Relaxed surfaces of La5K7H2O10 (C2/m)

Miller indices refer to the conventional cell with roughly a = 6.5 Å, b = 11.2 Å, c = 25.1 Å, beta = 94.9°. A slab's termination, or an adsorbate's site, needn't be the most stable one. Unless it was free, the lattice is the bulk crystal's, which may come from another functional.

A (135) slab (16 H, 56 K, 40 La and 80 O atoms), relaxed in r2SCAN with the first 96 atoms held:
192
Lattice="11.1988 0 0 -3.8872 30.3407 0 0 0 24.1894" pbc="T T F"
O 1.765 2.168 10.548
O 5.499 2.169 10.548
O 9.231 2.168 10.547
O 1.764 9.707 10.49
O 5.496 9.725 10.487
O 9.241 9.714 10.503
K 3.773 11.956 10.625
H 1.634 17.693 10.642
O -2.124 24.958 10.606
O 1.604 24.962 10.599
O 5.345 24.963 10.601
K -0.101 4.343 10.742
K 7.373 4.349 10.73
K 3.624 4.35 10.731
La -0.097 8.097 10.689
La 3.632 8.135 10.714
La 7.368 8.133 10.718
K -0.124 11.851 10.738
K 7.292 11.901 10.666
H 9.073 13.925 10.691
O 5.762 14.123 10.717
K -0.226 15.79 10.695
La 3.631 0.574 10.761
La 7.364 0.574 10.761
La 11.097 0.573 10.762
K 3.6 15.698 10.828
La 7.287 15.744 10.761
O 8.811 17.365 10.805
H 5.5 17.563 10.832
K 3.498 19.637 10.784
La -0.257 23.353 10.809
La 3.472 23.391 10.834
La 7.206 23.355 10.805
K -0.25 27.138 10.792
K 3.476 27.145 10.781
K 7.201 27.139 10.793
O 1.771 6.526 10.924
O 5.499 6.53 10.917
O 9.229 6.525 10.922
H 1.741 13.795 10.881
K -0.398 19.532 10.898
K 7.282 19.587 10.857
O -2.122 21.763 11.036
O 1.61 21.781 11.033
O 5.333 21.774 11.02
O -2.124 29.319 10.975
O 1.609 29.32 10.975
O 5.343 29.32 10.976
O 3.629 0.343 13.214
O 7.362 0.343 13.214
O 11.095 0.344 13.215
O -0.106 7.9 13.153
O 3.638 7.889 13.169
O 7.361 7.882 13.156
K 1.689 10.076 13.333
K 9.369 10.131 13.291
H 7.231 15.869 13.308
O -0.257 23.138 13.267
O 3.472 23.133 13.273
O 7.2 23.138 13.266
K 1.77 2.525 13.397
K 5.496 2.518 13.408
K 9.221 2.526 13.397
La 1.765 6.308 13.384
La 5.499 6.273 13.355
La 9.228 6.311 13.38
K 5.473 10.027 13.405
H 3.471 12.101 13.357
O 0.16 12.298 13.384
La 1.684 13.919 13.428
K 5.371 13.965 13.361
K -2.127 25.321 13.448
La -2.126 29.09 13.427
La 1.608 29.089 13.428
La 5.34 29.09 13.428
H 7.337 11.97 13.548
K 9.197 13.874 13.495
O 3.209 15.54 13.472
H -0.102 15.738 13.499
K -2.104 17.812 13.451
K 1.679 17.763 13.523
La 1.603 21.531 13.472
La 5.339 21.528 13.476
La -2.131 21.566 13.5
K 1.598 25.314 13.459
K 5.347 25.313 13.459
O -0.103 4.706 13.583
O 3.626 4.701 13.589
O 7.367 4.701 13.59
K 5.198 17.708 13.565
O -0.26 27.496 13.642
O 3.473 27.494 13.641
O 7.206 27.496 13.642
O -0.27 19.95 13.686
O 3.475 19.939 13.703
O 7.207 19.956 13.7
K 1.688 13.716 7.904
K -1.763 13.751 7.884
H 3.489 15.824 7.916
K 5.387 17.758 7.878
K 1.776 6.141 8.026
K 9.223 6.137 8.028
O 3.649 11.424 8.046
O 7.357 11.406 8.033
O -0.105 11.469 8.048
K 5.507 13.613 8.041
H 7.253 19.644 7.974
O -0.102 3.893 8.108
O 3.633 3.891 8.105
O 7.364 3.89 8.105
K 5.5 6.121 8.051
La 5.502 9.946 8.12
O 0.221 16.002 8.07
K -2.014 17.564 8.091
La 1.689 17.628 8.113
H -0.112 19.461 8.097
K 5.193 21.41 8.131
K 1.697 21.472 8.13
K -2.113 21.569 8.059
K -2.123 28.949 8.088
K 1.609 28.936 8.085
K 5.345 28.934 8.086
La 1.764 2.441 8.2
La 5.498 2.436 8.2
La 9.232 2.438 8.2
La 1.769 10.004 8.16
La 9.231 9.999 8.154
H 7.336 15.648 8.188
O 3.215 19.221 8.153
O -0.25 26.715 8.165
O 3.475 26.699 8.158
O 7.202 26.715 8.164
O 3.626 8.346 8.313
O 7.372 8.341 8.316
O -0.098 8.363 8.306
La 5.344 25.245 8.254
La -2.125 25.277 8.269
La 1.607 25.252 8.255
O -0.101 0.81 8.364
O 3.63 0.809 8.364
O 7.364 0.808 8.364
O -0.266 23.635 8.41
O 3.477 23.624 8.424
O 7.218 23.64 8.414
O 1.753 6.023 15.776
O 5.495 6.04 15.766
O 9.237 6.029 15.78
O -2.127 28.853 15.826
O 1.607 28.855 15.825
O 5.341 28.854 15.825
La -0.103 4.387 15.92
La 3.627 4.418 15.935
La 7.364 4.411 15.935
O -2.13 21.3 15.883
O 1.599 21.322 15.873
O 5.345 21.317 15.876
O 1.769 2.949 16.025
O 9.221 2.948 16.025
O 5.496 2.965 16.031
O 5.756 10.442 16.036
H 1.635 14.016 16.001
La -0.26 19.665 16.035
La 7.202 19.659 16.029
La -0.261 27.226 15.99
La 3.473 27.228 15.99
La 7.207 27.222 15.989
K 3.626 0.73 16.103
K 7.362 0.727 16.104
K 11.094 0.715 16.101
K -0.115 8.094 16.131
K 7.274 8.191 16.06
K 3.778 8.254 16.059
H 9.083 10.202 16.092
La 7.282 12.036 16.077
K -0.214 12.099 16.099
O 8.75 13.661 16.12
K 3.465 16.05 16.148
O -2.123 18.195 16.141
O 5.322 18.24 16.144
La 3.469 19.717 16.07
K 3.471 23.543 16.138
O -2.126 25.771 16.081
O 1.607 25.773 16.085
O 5.338 25.772 16.085
H 1.718 10.02 16.216
O 1.614 18.258 16.157
K -0.252 23.526 16.161
K 7.195 23.522 16.164
K 3.584 11.905 16.311
H 5.483 13.84 16.273
K -0.465 15.913 16.305
K 7.283 15.947 16.286

A (10-3) slab (16 H, 56 K, 40 La and 80 O atoms), relaxed in r2SCAN:
192
Lattice="11.1895 0 0 0 30.5168 0 0 0 24.461" pbc="T T F"
K 1.619 9.354 7.863
K 9.571 9.354 7.863
H 3.961 11.088 7.898
H 7.229 11.088 7.898
K 1.735 13.148 7.918
K 9.455 13.148 7.918
H 3.964 7.443 7.99
H 7.225 7.443 7.99
K 5.595 13.419 7.965
K 1.751 5.245 8.106
K 9.439 5.245 8.106
O 0 11.304 8.104
La 5.595 9.286 8.221
O 0 18.522 8.211
O 3.715 18.548 8.224
O 7.474 18.548 8.224
K 1.864 20.727 8.162
K 9.326 20.727 8.162
K 5.595 20.753 8.161
K 5.595 5.076 8.343
La 1.863 17.061 8.254
La 5.595 17.117 8.283
La 9.326 17.061 8.254
K 1.865 28.245 8.309
K 5.595 28.218 8.314
K 9.325 28.245 8.309
La 5.595 1.5 8.447
O 0 3.024 8.402
O 3.747 2.999 8.365
O 7.442 2.999 8.365
O 0 15.431 8.366
O 3.761 15.434 8.373
O 7.428 15.434 8.373
La 1.865 24.586 8.398
La 5.595 24.585 8.399
La 9.324 24.586 8.398
O 0 26.042 8.351
O 3.732 26.045 8.356
O 7.458 26.045 8.356
La 1.866 1.569 8.51
La 9.324 1.569 8.51
O 0 22.933 8.519
O 3.732 22.932 8.517
O 7.458 22.932 8.517
O 0 7.219 8.615
O 3.712 30.415 8.64
O 7.478 30.415 8.64
O 0 30.442 8.663
O 5.595 9.375 10.232
K 0 11.373 10.614
O 1.859 16.713 10.555
O 5.595 16.741 10.579
O 9.331 16.713 10.555
O 5.595 1.258 10.75
H 1.839 9.213 10.727
H 9.351 9.213 10.727
La 0 15.049 10.719
La 3.727 15.084 10.738
La 7.463 15.084 10.738
O 1.866 24.26 10.699
O 5.595 24.261 10.702
O 9.323 24.26 10.699
O 1.859 1.297 10.831
O 9.33 1.297 10.831
K 3.811 7.293 10.825
K 7.378 7.293 10.825
La 0 7.438 10.779
K 3.676 11.361 10.763
K 7.514 11.361 10.763
H 1.728 5.525 10.886
H 9.461 5.525 10.886
O 5.595 13.498 10.928
K 0 18.888 10.897
K 3.719 18.903 10.91
K 7.471 18.903 10.91
La 0 22.613 10.885
La 3.73 22.614 10.885
La 7.459 22.614 10.885
K 3.783 3.496 11.009
K 7.407 3.496 11.009
O 1.888 13.515 10.973
O 9.301 13.515 10.973
K 0 26.427 11.04
K 3.734 26.436 11.046
K 7.456 26.436 11.046
La 0 30.144 11.033
La 3.735 30.157 11.028
La 7.455 30.157 11.028
K 0 3.41 11.14
O 1.864 21.055 11.1
O 5.595 21.056 11.097
O 9.326 21.055 11.1
O 1.859 28.596 11.245
O 9.331 28.596 11.245
O 5.595 28.599 11.255
O 5.595 5.45 11.415
O 0 7.489 13.046
O 0 14.857 13.206
O 3.736 14.86 13.216
O 7.453 14.86 13.216
K 5.595 9.529 13.321
La 1.86 13.299 13.433
La 5.595 13.312 13.428
La 9.329 13.299 13.433
K 1.861 17.02 13.415
K 5.595 17.029 13.421
K 9.328 17.02 13.415
O 0 22.4 13.364
O 3.731 22.401 13.361
O 7.459 22.401 13.361
K 1.812 9.443 13.452
K 9.377 9.443 13.452
O 3.707 29.941 13.488
O 7.483 29.941 13.488
O 0 29.958 13.533
K 1.783 5.646 13.636
K 9.406 5.646 13.636
H 3.866 7.414 13.575
H 7.323 7.414 13.575
O 3.735 11.642 13.63
O 7.454 11.642 13.63
La 1.865 20.842 13.576
La 5.595 20.843 13.576
La 9.325 20.842 13.576
K 1.876 24.552 13.551
K 5.595 24.568 13.564
K 9.314 24.552 13.551
K 1.919 1.578 13.698
K 9.27 1.578 13.698
H 3.756 3.726 13.734
H 7.434 3.726 13.734
La 5.595 5.501 13.682
O 0 11.681 13.711
La 1.868 28.371 13.723
La 5.595 28.406 13.742
La 9.321 28.371 13.723
K 5.595 1.566 13.847
O 0 19.195 13.76
O 3.728 19.196 13.762
O 7.461 19.196 13.762
O 0 26.715 13.882
O 3.736 26.743 13.906
O 7.453 26.743 13.906
O 0 3.564 14.229
O 5.595 5.72 15.846
O 1.883 13.041 15.821
O 5.595 13.014 15.798
O 9.307 13.041 15.821
O 1.863 20.524 15.944
O 5.595 20.523 15.942
O 9.327 20.524 15.944
La 0 11.439 16.014
La 3.729 11.37 15.951
La 7.46 11.37 15.951
K 0 7.863 16.118
O 1.847 9.94 16.096
O 5.595 9.915 16.059
O 9.342 9.94 16.096
K 0 15.237 16.147
O 1.863 17.411 16.105
O 5.595 17.413 16.11
O 9.326 17.411 16.105
La 0 18.871 16.062
La 3.73 18.869 16.063
La 7.46 18.869 16.063
O 1.833 28.022 16.088
O 5.595 28.025 16.095
O 9.356 28.022 16.088
La 0 3.653 16.24
K 3.73 15.21 16.152
K 7.459 15.21 16.152
O 1.88 24.908 16.237
O 9.31 24.908 16.237
La 0 26.339 16.178
La 3.732 26.395 16.207
La 7.458 26.395 16.207
K 0 22.702 16.3
K 3.731 22.728 16.299
K 7.459 22.728 16.299
O 5.595 24.934 16.25
O 5.595 1.635 16.357
K 3.844 7.694 16.355
K 7.346 7.694 16.355
H 1.63 5.496 16.471
H 9.559 5.496 16.471
K 0 30.036 16.496
K 3.86 30.307 16.543
K 7.33 30.307 16.543
H 1.634 1.851 16.563
H 9.556 1.851 16.563
K 3.976 3.585 16.598
K 7.214 3.585 16.598

A (001) slab (8 H, 28 K, 20 La and 40 O atoms), relaxed in r2SCAN with the first 66 atoms held:
96
Lattice="6.4621 0 0 0.0107 11.1988 0 0 0 40.7019" pbc="T T F"
O 1.861 3.219 12.408
O 5.097 8.819 12.408
H 5.411 1.641 12.587
H 5.184 5.508 12.587
H 2.185 7.241 12.587
H 1.958 11.107 12.587
K 3.01 5.208 14.249
K 6.246 10.807 14.249
K 3.072 1.689 14.271
K 6.392 3.505 14.271
K 6.308 7.288 14.271
K 3.167 9.104 14.271
O 0.934 1.616 16.181
O 4.154 3.483 16.168
O 0.945 5.338 16.168
O 4.17 7.215 16.181
O 0.928 9.083 16.168
O 4.181 10.938 16.168
La 5.242 1.611 17.352
La 2.009 3.476 17.397
La 5.241 5.346 17.352
La 2.017 7.21 17.352
La 5.246 9.076 17.397
La 2.015 10.946 17.352
O 3.088 1.607 18.562
O 6.313 3.478 18.562
O 3.091 5.348 18.563
O 6.325 7.207 18.562
O 3.087 9.078 18.562
O 6.328 10.948 18.563
K 0.927 1.604 20.467
K 4.173 3.478 20.466
K 0.93 5.352 20.466
K 4.163 7.203 20.467
K 0.947 9.077 20.466
K 4.167 10.951 20.466
O 5.239 1.611 22.371
O 2.01 3.477 22.37
O 5.242 5.344 22.371
O 2.014 7.21 22.371
O 5.246 9.076 22.37
O 2.017 10.943 22.371
La 3.084 1.611 23.566
La 6.318 3.477 23.566
La 3.088 5.343 23.566
La 6.321 7.21 23.566
La 3.093 9.076 23.566
La 6.325 10.943 23.566
O 0.931 1.61 24.762
O 4.163 3.477 24.76
O 0.934 5.343 24.76
O 4.167 7.21 24.762
O 0.938 9.076 24.76
O 4.171 10.942 24.76
K 5.229 1.61 26.665
K 2.013 3.484 26.664
K 5.246 5.335 26.665
K 2.004 7.209 26.665
K 5.25 9.083 26.664
K 2.021 10.934 26.665
O 3.089 1.609 28.569
O 6.314 3.48 28.569
O 3.086 5.338 28.568
O 6.326 7.208 28.569
O 3.088 9.08 28.569
O 6.322 10.938 28.568
K 1.876 10.958 8.077
K 1.832 6.869 8.207
K 4.258 3.938 8.268
H 2.994 1.817 9.313
H 3.083 8.918 9.284
H 6.399 3.512 9.472
H 6.255 7.255 9.524
O 0.271 0.075 9.848
O 3.316 5.692 9.794
K 4.362 10.936 10.84
La 0.939 1.781 10.976
La 4.293 7.312 10.989
K 1.044 5.336 11.102
K 0.933 9.172 11.138
K 4.11 3.568 11.283
La 0.931 1.579 29.704
La 0.925 5.364 29.713
La 4.128 3.468 29.763
La 4.193 7.256 29.8
La 0.964 9.047 29.773
La 4.14 10.941 29.85
O 2.072 7.134 30.872
O 5.281 9.142 30.899
O 1.923 10.95 30.889
O 5.354 1.592 31.026
O 1.979 3.61 31.021
O 5.168 5.235 31.027
K 6.339 3.445 32.536
K 3.065 5.543 32.569
K 6.403 10.758 32.573
